Relaxed structures: RbSn2AsBr2

In RbSn2AsBr2, one Br atom in 8 was replaced by S, Se or Te. All runs used one cell of 24 atoms, in which the atoms and the lattice relaxed.

RbSn2AsBr2 (P-6m2), relaxed in r2SCAN (our DFT code):
{"group": "P-6m2", "cell": {"a": 4.257, "c": 12.383}, "sites": [["As", "1a", 0, 0, 0], ["Br", "2i", "2/3", "1/3", 0.3159], ["Rb", "1d", "1/3", "2/3", 0.5], ["Sn", "2h", "1/3", "2/3", 0.135]]}

RbSn2AsBr2 (P-6m2), relaxed in r2SCAN+rVV10 (our DFT code):
{"group": "P-6m2", "cell": {"a": 4.213, "c": 12.337}, "sites": [["As", "1a", 0, 0, 0], ["Br", "2i", "2/3", "1/3", 0.3164], ["Rb", "1d", "1/3", "2/3", 0.5], ["Sn", "2h", "1/3", "2/3", 0.1358]]}

S substituting for Br in RbSn2AsBr2 (P-6m2), 1 in 8, spin-polarized, relaxed in r2SCAN (our DFT code):
{"group": "P3m1", "cell": {"a": 8.442, "c": 12.47}, "sites": [["As", "1c", "2/3", "1/3", 0.9767], ["As", "3d", 0.1678, 0.3357, 0.0031], ["Br", "1a", 0, 0, 0.6655], ["Br", "3d", 0.0087, 0.5043, 0.3222], ["Br", "3d", 0.5027, 0.0054, 0.688], ["Rb", "1b", "1/3", "2/3", 0.5114], ["Rb", "3d", 0.3323, 0.1661, 0.4972], ["S", "1a", 0, 0, 0.264], ["Sn", "1b", "1/3", "2/3", 0.1306], ["Sn", "1b", "1/3", "2/3", 0.8647], ["Sn", "3d", 0.3114, 0.1557, 0.1482], ["Sn", "3d", 0.3357, 0.1678, 0.8702]]}

S substituting for Br in RbSn2AsBr2 (P-6m2), 1 in 8, spin-polarized, relaxed in PBEsol (VASP):
{"group": "P3m1", "cell": {"a": 8.35, "c": 12.198}, "sites": [["As", "1c", "2/3", "1/3", 0.9863], ["As", "3d", 0.1675, 0.3351, 0.0016], ["Br", "1a", 0, 0, 0.673], ["Br", "3d", 0.0077, 0.5039, 0.3196], ["Br", "3d", 0.5032, 0.0064, 0.6869], ["Rb", "1b", "1/3", "2/3", 0.5098], ["Rb", "3d", 0.327, 0.1635, 0.4955], ["S", "1a", 0, 0, 0.2725], ["Sn", "1b", "1/3", "2/3", 0.1332], ["Sn", "1b", "1/3", "2/3", 0.8616], ["Sn", "3d", 0.3137, 0.1569, 0.1488], ["Sn", "3d", 0.3369, 0.1684, 0.8687]]}

S substituting for Br in RbSn2AsBr2 (P-6m2), 1 in 8, spin-polarized, relaxed in r2SCAN+rVV10 (our DFT code):
{"group": "P3m1", "cell": {"a": 8.345, "c": 12.398}, "sites": [["As", "1c", "2/3", "1/3", 0.9781], ["As", "3d", 0.1676, 0.3352, 0.0034], ["Br", "1a", 0, 0, 0.6684], ["Br", "3d", 0.01, 0.505, 0.3224], ["Br", "3d", 0.504, 0.0079, 0.6867], ["Rb", "1b", "1/3", "2/3", 0.5125], ["Rb", "3d", 0.3286, 0.1643, 0.4955], ["S", "1a", 0, 0, 0.2675], ["Sn", "1b", "1/3", "2/3", 0.1323], ["Sn", "1b", "1/3", "2/3", 0.8649], ["Sn", "3d", 0.3145, 0.1572, 0.1486], ["Sn", "3d", 0.3347, 0.1674, 0.8688]]}

Se substituting for Br in RbSn2AsBr2 (P-6m2), 1 in 8, spin-polarized, relaxed in r2SCAN (our DFT code):
{"group": "P3m1", "cell": {"a": 8.448, "c": 12.49}, "sites": [["As", "1c", "2/3", "1/3", 0.9749], ["As", "3d", 0.1679, 0.3357, 0.0032], ["Br", "1a", 0, 0, 0.6658], ["Br", "3d", 0.0058, 0.5029, 0.321], ["Br", "3d", 0.5019, 0.0039, 0.6882], ["Rb", "1b", "1/3", "2/3", 0.5092], ["Rb", "3d", 0.3344, 0.1672, 0.4986], ["Se", "1a", 0, 0, 0.2743], ["Sn", "1b", "1/3", "2/3", 0.1305], ["Sn", "1b", "1/3", "2/3", 0.8654], ["Sn", "3d", 0.3182, 0.1591, 0.1463], ["Sn", "3d", 0.3343, 0.1671, 0.8693]]}

Se substituting for Br in RbSn2AsBr2 (P-6m2), 1 in 8, spin-polarized, relaxed in PBEsol (VASP):
{"group": "P3m1", "cell": {"a": 8.356, "c": 12.236}, "sites": [["As", "1c", "2/3", "1/3", 0.9836], ["As", "3d", 0.1676, 0.3351, 0.0019], ["Br", "1a", 0, 0, 0.673], ["Br", "3d", 0.0046, 0.5023, 0.3185], ["Br", "3d", 0.5021, 0.0043, 0.6874], ["Rb", "1b", "1/3", "2/3", 0.5073], ["Rb", "3d", 0.3306, 0.1653, 0.4978], ["Se", "1a", 0, 0, 0.2808], ["Sn", "1b", "1/3", "2/3", 0.1335], ["Sn", "1b", "1/3", "2/3", 0.863], ["Sn", "3d", 0.3209, 0.1604, 0.1464], ["Sn", "3d", 0.3349, 0.1674, 0.8677]]}

Se substituting for Br in RbSn2AsBr2 (P-6m2), 1 in 8, spin-polarized, relaxed in r2SCAN+rVV10 (our DFT code):
{"group": "P3m1", "cell": {"a": 8.347, "c": 12.439}, "sites": [["As", "1c", "2/3", "1/3", 0.9752], ["As", "3d", 0.1676, 0.3353, 0.0037], ["Br", "1a", 0, 0, 0.6673], ["Br", "3d", 0.0074, 0.5037, 0.3213], ["Br", "3d", 0.503, 0.006, 0.6873], ["Rb", "1b", "1/3", "2/3", 0.5106], ["Rb", "3d", 0.3325, 0.1663, 0.4974], ["Se", "1a", 0, 0, 0.2762], ["Sn", "1b", "1/3", "2/3", 0.1324], ["Sn", "1b", "1/3", "2/3", 0.8663], ["Sn", "3d", 0.3216, 0.1608, 0.1464], ["Sn", "3d", 0.3327, 0.1664, 0.8678]]}

Te substituting for Br in RbSn2AsBr2 (P-6m2), 1 in 8, spin-polarized, relaxed in r2SCAN (our DFT code):
{"group": "P3m1", "cell": {"a": 8.465, "c": 12.57}, "sites": [["As", "1c", "2/3", "1/3", 0.9687], ["As", "3d", 0.1682, 0.3364, 0.0039], ["Br", "1a", 0, 0, 0.6638], ["Br", "3d", 0.0016, 0.5008, 0.3202], ["Br", "3d", 0.5006, 0.0012, 0.6898], ["Rb", "1b", "1/3", "2/3", 0.5064], ["Rb", "3d", 0.3423, 0.1712, 0.503], ["Sn", "1b", "1/3", "2/3", 0.1319], ["Sn", "1b", "1/3", "2/3", 0.869], ["Sn", "3d", 0.3294, 0.1647, 0.1414], ["Sn", "3d", 0.3311, 0.1655, 0.8673], ["Te", "1a", 0, 0, 0.2833]]}

Te substituting for Br in RbSn2AsBr2 (P-6m2), 1 in 8, spin-polarized, relaxed in PBEsol (VASP):
{"group": "P3m1", "cell": {"a": 8.367, "c": 12.339}, "sites": [["As", "1c", "2/3", "1/3", 0.9758], ["As", "3d", 0.1678, 0.3356, 0.0029], ["Br", "1a", 0, 0, 0.6708], ["Br", "3d", 0.5, 0, 0.3176], ["Br", "3d", 0.5001, 0.0001, 0.6895], ["Rb", "1b", "1/3", "2/3", 0.5039], ["Rb", "3d", 0.3397, 0.1698, 0.5029], ["Sn", "1b", "1/3", "2/3", 0.1346], ["Sn", "1b", "1/3", "2/3", 0.8663], ["Sn", "3d", 0.3302, 0.1651, 0.8659], ["Sn", "3d", 0.3327, 0.1664, 0.1414], ["Te", "1a", 0, 0, 0.2878]]}

Te substituting for Br in RbSn2AsBr2 (P-6m2), 1 in 8, spin-polarized, relaxed in r2SCAN+rVV10 (our DFT code):
{"group": "P3m1", "cell": {"a": 8.362, "c": 12.531}, "sites": [["As", "1c", "2/3", "1/3", 0.9677], ["As", "3d", 0.1681, 0.3361, 0.0048], ["Br", "1a", 0, 0, 0.6641], ["Br", "3d", 0.0036, 0.5018, 0.3207], ["Br", "3d", 0.5014, 0.0028, 0.6896], ["Rb", "1b", "1/3", "2/3", 0.5081], ["Rb", "3d", 0.3422, 0.1711, 0.502], ["Sn", "1b", "1/3", "2/3", 0.1345], ["Sn", "1b", "1/3", "2/3", 0.8704], ["Sn", "3d", 0.3287, 0.1643, 0.8657], ["Sn", "3d", 0.3329, 0.1665, 0.1411], ["Te", "1a", 0, 0, 0.2837]]}
